Relaxed structures: Fd-3m MgRh2O4(100) on Ima2 Ba2In2O5(100)

1 cell of MgRh2O4(100) on 1 of Ba2In2O5(100), with [01-1] along [001]; the film is strained by +1.3% and −1.1% in the plane and −0.2% along its normal. The learned potential PET-MAD placed the film on the substrate, for up to three pairs of terminations. DFT then relaxed up to 6 Å on each side of the interface, with the rest of the substrate held and the rest of the film rigid, and the same atoms of each slab alone.

The interface (12 Ba, 12 In, 11 Mg, 74 O and 22 Rh atoms), relaxed in r2SCAN+rVV10:
131
Lattice="5.9602 0 0 0 6.109 0 0 0 64" pbc="T T F"
O 3.001 3.656 7.095
In 2.968 5.389 7.796
O 2.933 0.383 9.383
O 5.782 2.768 9.864
Ba 3.045 2.927 10.074
Ba 5.94 0.22 10.193
O 1.51 4.613 11.833
In 5.941 3.1 11.913
O 4.454 4.67 11.877
In 2.954 0.003 12.142
O 1.485 1.521 12.106
O 4.424 1.51 12.16
Ba 2.98 3.143 13.831
Ba 0 6.021 13.831
O 5.802 3.382 14.295
O 2.821 5.782 14.295
In 3.132 0.379 16.186
O 5.184 0.802 16.186
O 2.204 2.253 16.186
In 0.152 2.676 16.186
O 5.802 3.382 18.076
O 2.821 5.782 18.076
Ba 2.98 3.143 18.541
Ba 0 6.021 18.541
O 4.464 1.501 20.224
O 1.484 1.553 20.224
In 2.951 0 20.358
In 5.931 3.055 20.358
O 1.484 4.556 20.493
O 4.464 4.608 20.493
Ba 0 0.088 22.177
Ba 2.98 2.966 22.177
O 2.821 0.327 22.641
O 5.802 2.727 22.641
In 0.152 3.433 24.531
O 2.204 3.856 24.531
O 5.184 5.307 24.531
In 3.132 5.73 24.531
O 2.821 0.327 26.422
O 5.802 2.727 26.422
Ba 0 0.088 26.886
Ba 2.98 2.966 26.886
In 5.917 3.078 28.52
O 1.432 4.585 28.576
O 4.452 4.569 28.648
In 2.97 0.026 28.787
O 4.488 1.553 28.84
O 1.456 1.624 28.851
Ba 2.868 3.156 30.565
Ba 0.107 0.078 30.82
O 2.82 5.897 30.86
O 4.743 1.818 32.238
O 5.064 4.656 32.946
In 3.45 6.06 32.915
O 2.271 4.338 33.246
O 2.247 1.629 33.34
Rh 3.771 2.992 33.372
Mg 0.58 4.538 34.223
O 3.465 0.192 35.252
Rh 1.981 1.565 35.324
Rh 4.921 1.607 35.322
O 0.48 0.17 35.364
O 0.475 2.973 35.441
O 3.464 2.979 35.356
Mg 3.45 4.701 36.39
Rh 0.468 0.021 37.438
O 1.821 1.549 37.391
O 5.076 1.529 37.376
Rh 0.465 3.075 37.461
O 1.828 4.603 37.536
O 5.059 4.608 37.542
Mg 3.439 1.556 38.528
O 0.467 3.201 39.504
O 0.474 6.016 39.505
Rh 1.959 4.608 39.58
Rh 4.941 4.609 39.583
O 3.446 3.201 39.659
O 3.454 6.015 39.659
Mg 0.471 1.555 40.631
O 2.078 4.609 41.63
O 4.82 4.6 41.633
Rh 3.452 0.022 41.71
Rh 3.45 3.078 41.71
O 4.821 1.547 41.786
O 2.081 1.553 41.788
Mg 0.47 4.607 42.789
O 3.448 0.146 43.759
Rh 1.96 1.554 43.838
Rh 4.939 1.554 43.835
O 3.454 2.962 43.76
O 0.466 0.146 43.914
O 0.473 2.96 43.915
Mg 3.451 4.609 44.886
O 1.84 1.545 45.888
O 5.059 1.554 45.886
Rh 0.469 0.024 45.965
Rh 0.472 3.077 45.965
O 1.841 4.602 46.041
O 5.061 4.608 46.043
Mg 3.45 1.552 47.044
O 0.467 3.201 48.014
O 0.474 6.016 48.015
Rh 1.959 4.608 48.09
Rh 4.941 4.609 48.093
O 3.446 3.201 48.169
O 3.454 6.015 48.17
Mg 0.471 1.555 49.141
O 2.078 4.609 50.141
O 4.82 4.6 50.143
Rh 3.452 0.022 50.22
Rh 3.45 3.078 50.22
O 4.821 1.547 50.296
O 2.081 1.553 50.299
Mg 0.462 4.622 51.318
O 3.46 0.155 52.269
Rh 4.954 1.566 52.322
O 3.455 2.96 52.253
O 0.515 0.166 52.443
Rh 1.98 1.553 52.393
O 0.508 2.942 52.422
Mg 3.244 4.592 53.367
O 4.991 1.636 54.305
O 4.999 4.6 54.309
Rh 0.298 0.048 54.509
O 1.781 1.551 54.511
Rh 0.397 3.152 54.461
O 1.677 4.681 54.507
Mg 3.59 1.316 55.638
Rh 4.581 4.229 56.207
O 5.174 6.064 56.248
O 3.762 2.796 56.894

The strained slab of Fd-3m MgRh2O4(100) alone (11 Mg, 44 O and 22 Rh atoms), relaxed in r2SCAN+rVV10:
77
Lattice="5.9602 0 0 0 6.109 0 0 0 38.4" pbc="T T F"
O 1.805 4.253 7.272
O 4.942 3.189 7.728
Rh 3.089 3.208 7.881
Mg 0.303 4.545 8.513
O 0.485 0.22 9.636
Rh 4.981 1.726 9.616
O 3.534 0.335 9.679
Rh 2.054 1.652 9.682
O 0.561 3.06 9.816
O 3.468 3.056 9.781
Mg 3.439 4.822 10.751
O 5.074 1.539 11.628
Rh 0.462 0.028 11.742
O 1.806 1.535 11.725
Rh 0.475 3.09 11.799
O 1.824 4.621 11.879
O 5.066 4.612 11.864
Mg 3.457 1.568 12.841
O 0.463 3.213 13.834
O 0.469 6.028 13.834
Rh 1.954 4.62 13.909
Rh 4.936 4.621 13.913
O 3.441 3.213 13.988
O 3.449 6.027 13.989
Mg 0.466 1.567 14.96
Rh 3.447 0.034 16.039
Rh 3.445 3.09 16.039
O 2.074 4.621 15.96
O 4.815 4.612 15.962
O 2.076 1.565 16.118
O 4.816 1.559 16.115
Mg 0.465 4.619 17.119
O 3.443 0.158 18.089
O 3.45 2.974 18.09
O 0.461 0.159 18.244
Rh 1.956 1.566 18.168
Rh 4.934 1.566 18.164
O 0.469 2.972 18.244
Mg 3.446 4.621 19.215
O 1.835 1.557 20.218
O 5.054 1.567 20.215
Rh 0.465 0.036 20.294
Rh 0.467 3.089 20.294
O 1.836 4.614 20.37
O 5.056 4.62 20.373
Mg 3.446 1.564 21.374
O 0.463 3.213 22.344
O 0.469 6.028 22.345
Rh 1.954 4.62 22.42
Rh 4.936 4.621 22.423
O 3.441 3.213 22.499
O 3.449 6.027 22.499
Mg 0.466 1.567 23.471
Rh 3.447 0.034 24.549
Rh 3.445 3.09 24.549
O 2.074 4.621 24.47
O 4.815 4.612 24.473
O 2.076 1.565 24.628
O 4.816 1.559 24.626
Mg 0.457 4.634 25.647
O 3.455 0.167 26.599
O 3.451 2.972 26.583
Rh 1.975 1.565 26.722
Rh 4.949 1.578 26.651
O 0.51 0.178 26.772
O 0.503 2.954 26.752
Mg 3.239 4.604 27.696
O 4.986 1.648 28.634
O 4.994 4.612 28.639
Rh 0.293 0.061 28.838
O 1.776 1.563 28.84
Rh 0.392 3.164 28.79
O 1.672 4.694 28.836
Mg 3.585 1.328 29.968
Rh 4.576 4.241 30.537
O 5.169 6.076 30.578
O 3.757 2.808 31.223

The interface (12 Ba, 12 In, 11 Mg, 74 O and 22 Rh atoms), relaxed in r2SCAN+rVV10:
131
Lattice="5.9602 0 0 0 6.109 0 0 0 64" pbc="T T F"
O 3.001 3.656 7.121
In 2.968 5.389 7.822
O 2.933 0.383 9.409
O 5.782 2.768 9.891
Ba 3.045 2.927 10.1
Ba 5.94 0.22 10.22
In 5.941 3.1 11.939
O 1.51 4.613 11.86
O 4.454 4.67 11.904
O 1.485 1.521 12.133
In 2.954 0.003 12.168
O 4.424 1.51 12.186
Ba 2.98 3.143 13.857
Ba 0 6.021 13.857
O 5.802 3.382 14.321
O 2.821 5.782 14.321
In 3.132 0.379 16.212
O 5.184 0.802 16.212
O 2.204 2.253 16.212
In 0.152 2.676 16.212
O 5.802 3.382 18.102
O 2.821 5.782 18.102
Ba 2.98 3.143 18.567
Ba 0 6.021 18.567
O 4.464 1.501 20.25
O 1.484 1.553 20.25
In 2.951 0 20.385
In 5.931 3.055 20.385
O 1.484 4.556 20.519
O 4.464 4.608 20.519
Ba 0 0.088 22.203
Ba 2.98 2.966 22.203
O 2.821 0.327 22.667
O 5.802 2.727 22.667
In 0.152 3.433 24.557
O 2.204 3.856 24.557
O 5.184 5.307 24.557
In 3.132 5.73 24.557
O 2.821 0.327 26.448
O 5.802 2.727 26.448
Ba 0 0.088 26.912
Ba 2.98 2.966 26.912
In 5.901 3.072 28.557
O 4.46 4.6 28.58
O 1.433 4.56 28.655
In 2.983 0.02 28.81
O 1.443 1.587 28.841
O 4.478 1.574 28.924
Ba 2.765 3.133 30.667
Ba 0.122 6.083 30.716
O 2.887 5.914 30.897
O 5.025 3.957 32.082
In 3.667 5.925 32.91
O 5.337 1.161 32.98
O 2.549 1.555 33.241
Rh 4.096 2.846 33.318
O 2.567 4.205 33.328
Mg 0.873 1.295 34.23
O 3.774 5.655 35.228
O 3.792 2.865 35.311
Rh 5.24 4.242 35.292
Rh 2.302 4.271 35.306
O 0.789 2.873 35.423
O 0.804 5.671 35.352
Mg 3.763 1.151 36.366
O 5.387 4.317 37.349
Rh 0.776 2.77 37.441
O 2.134 4.294 37.37
Rh 0.782 5.823 37.419
O 2.142 1.244 37.515
O 5.371 1.236 37.521
Mg 3.752 4.291 38.509
O 0.775 2.645 39.485
O 0.782 5.938 39.486
Rh 2.267 1.237 39.56
Rh 5.248 1.237 39.564
O 3.753 2.644 39.64
O 3.761 5.94 39.64
Mg 0.779 4.291 40.611
O 2.386 1.236 41.611
O 5.128 1.245 41.614
Rh 3.757 2.767 41.69
Rh 3.76 5.823 41.69
O 2.389 4.292 41.769
O 5.128 4.298 41.767
Mg 0.778 1.239 42.77
O 3.762 2.884 43.741
O 3.755 5.699 43.74
Rh 2.268 4.291 43.819
Rh 5.247 4.292 43.816
O 0.781 2.885 43.895
O 0.773 5.699 43.895
Mg 3.759 1.236 44.867
Rh 0.779 2.768 45.945
O 2.148 4.3 45.869
O 5.366 4.291 45.866
Rh 0.777 5.822 45.946
O 2.148 1.244 46.022
O 5.369 1.238 46.024
Mg 3.758 4.293 47.025
O 0.775 2.645 47.995
O 0.782 5.938 47.996
Rh 2.267 1.237 48.071
Rh 5.248 1.237 48.074
O 3.753 2.644 48.15
O 3.761 5.94 48.15
Mg 0.779 4.291 49.122
O 2.386 1.236 50.121
O 5.128 1.245 50.124
Rh 3.757 2.767 50.201
Rh 3.76 5.823 50.201
O 2.389 4.292 50.279
O 5.128 4.298 50.277
Mg 0.78 1.252 51.291
O 3.754 2.903 52.244
O 3.752 5.706 52.245
Rh 2.26 4.299 52.337
Rh 5.238 4.297 52.319
O 0.775 2.912 52.374
O 0.775 5.673 52.379
Mg 3.64 1.254 53.332
O 5.306 1.242 54.443
O 2.027 1.255 54.367
O 2.072 4.328 54.42
O 5.307 4.314 54.355
Rh 0.699 5.883 54.435
Rh 0.715 2.759 54.472
Mg 3.718 4.468 55.474
O 0.399 2.429 56.341
Rh 5.306 0.917 56.431
O 4.154 5.684 56.868

The strained slab of Fd-3m MgRh2O4(100) alone (11 Mg, 44 O and 22 Rh atoms), relaxed in r2SCAN+rVV10:
77
Lattice="5.9602 0 0 0 6.109 0 0 0 38.4" pbc="T T F"
O 5.319 1.673 7.254
Rh 3.966 2.867 7.579
O 2.488 3.99 7.718
Mg 0.538 1.152 8.645
O 3.74 2.765 9.562
Rh 2.249 4.207 9.583
Rh 5.166 4.17 9.632
O 0.76 2.782 9.712
O 3.712 5.535 9.728
O 0.745 5.597 9.664
Mg 3.712 1.096 10.703
Rh 0.758 2.734 11.746
O 2.106 4.264 11.687
O 5.377 4.271 11.655
Rh 0.757 5.787 11.735
O 2.106 1.214 11.832
O 5.346 1.21 11.821
Mg 3.731 4.279 12.806
O 0.756 2.628 13.791
O 0.763 5.921 13.792
Rh 2.248 1.22 13.867
Rh 5.229 1.22 13.87
O 3.734 2.628 13.946
O 3.742 5.923 13.947
Mg 0.76 4.274 14.918
O 2.367 1.22 15.918
O 5.109 1.229 15.92
Rh 3.738 2.751 15.997
Rh 3.74 5.806 15.997
O 2.369 4.275 16.076
O 5.109 4.281 16.073
Mg 0.759 1.222 17.076
O 3.743 2.867 18.047
O 3.736 5.682 18.047
Rh 2.249 4.275 18.126
Rh 5.228 4.275 18.122
O 0.762 2.868 18.202
O 0.754 5.682 18.201
Mg 3.74 1.22 19.173
O 2.129 4.283 20.175
O 5.347 4.274 20.173
O 2.129 1.227 20.328
O 5.349 1.221 20.331
Rh 0.76 2.752 20.252
Rh 0.758 5.805 20.252
Mg 3.739 4.277 21.332
O 0.756 2.628 22.302
O 0.763 5.921 22.303
Rh 2.248 1.22 22.378
Rh 5.229 1.22 22.381
O 3.734 2.628 22.457
O 3.742 5.923 22.457
Mg 0.76 4.274 23.429
O 2.367 1.22 24.428
O 5.109 1.229 24.431
Rh 3.738 2.751 24.507
Rh 3.74 5.806 24.507
O 2.369 4.275 24.586
O 5.109 4.281 24.584
Mg 0.761 1.236 25.597
O 3.735 2.886 26.55
Rh 2.241 4.282 26.643
Rh 5.219 4.281 26.626
O 3.733 5.69 26.551
O 0.756 2.895 26.68
O 0.755 5.657 26.685
Mg 3.62 1.238 27.639
O 2.008 1.238 28.674
O 2.053 4.311 28.727
O 5.288 4.298 28.661
Rh 0.68 5.867 28.741
O 5.287 1.225 28.75
Rh 0.696 2.742 28.779
Mg 3.699 4.451 29.78
O 0.38 2.412 30.648
Rh 5.287 0.901 30.737
O 4.135 5.667 31.175
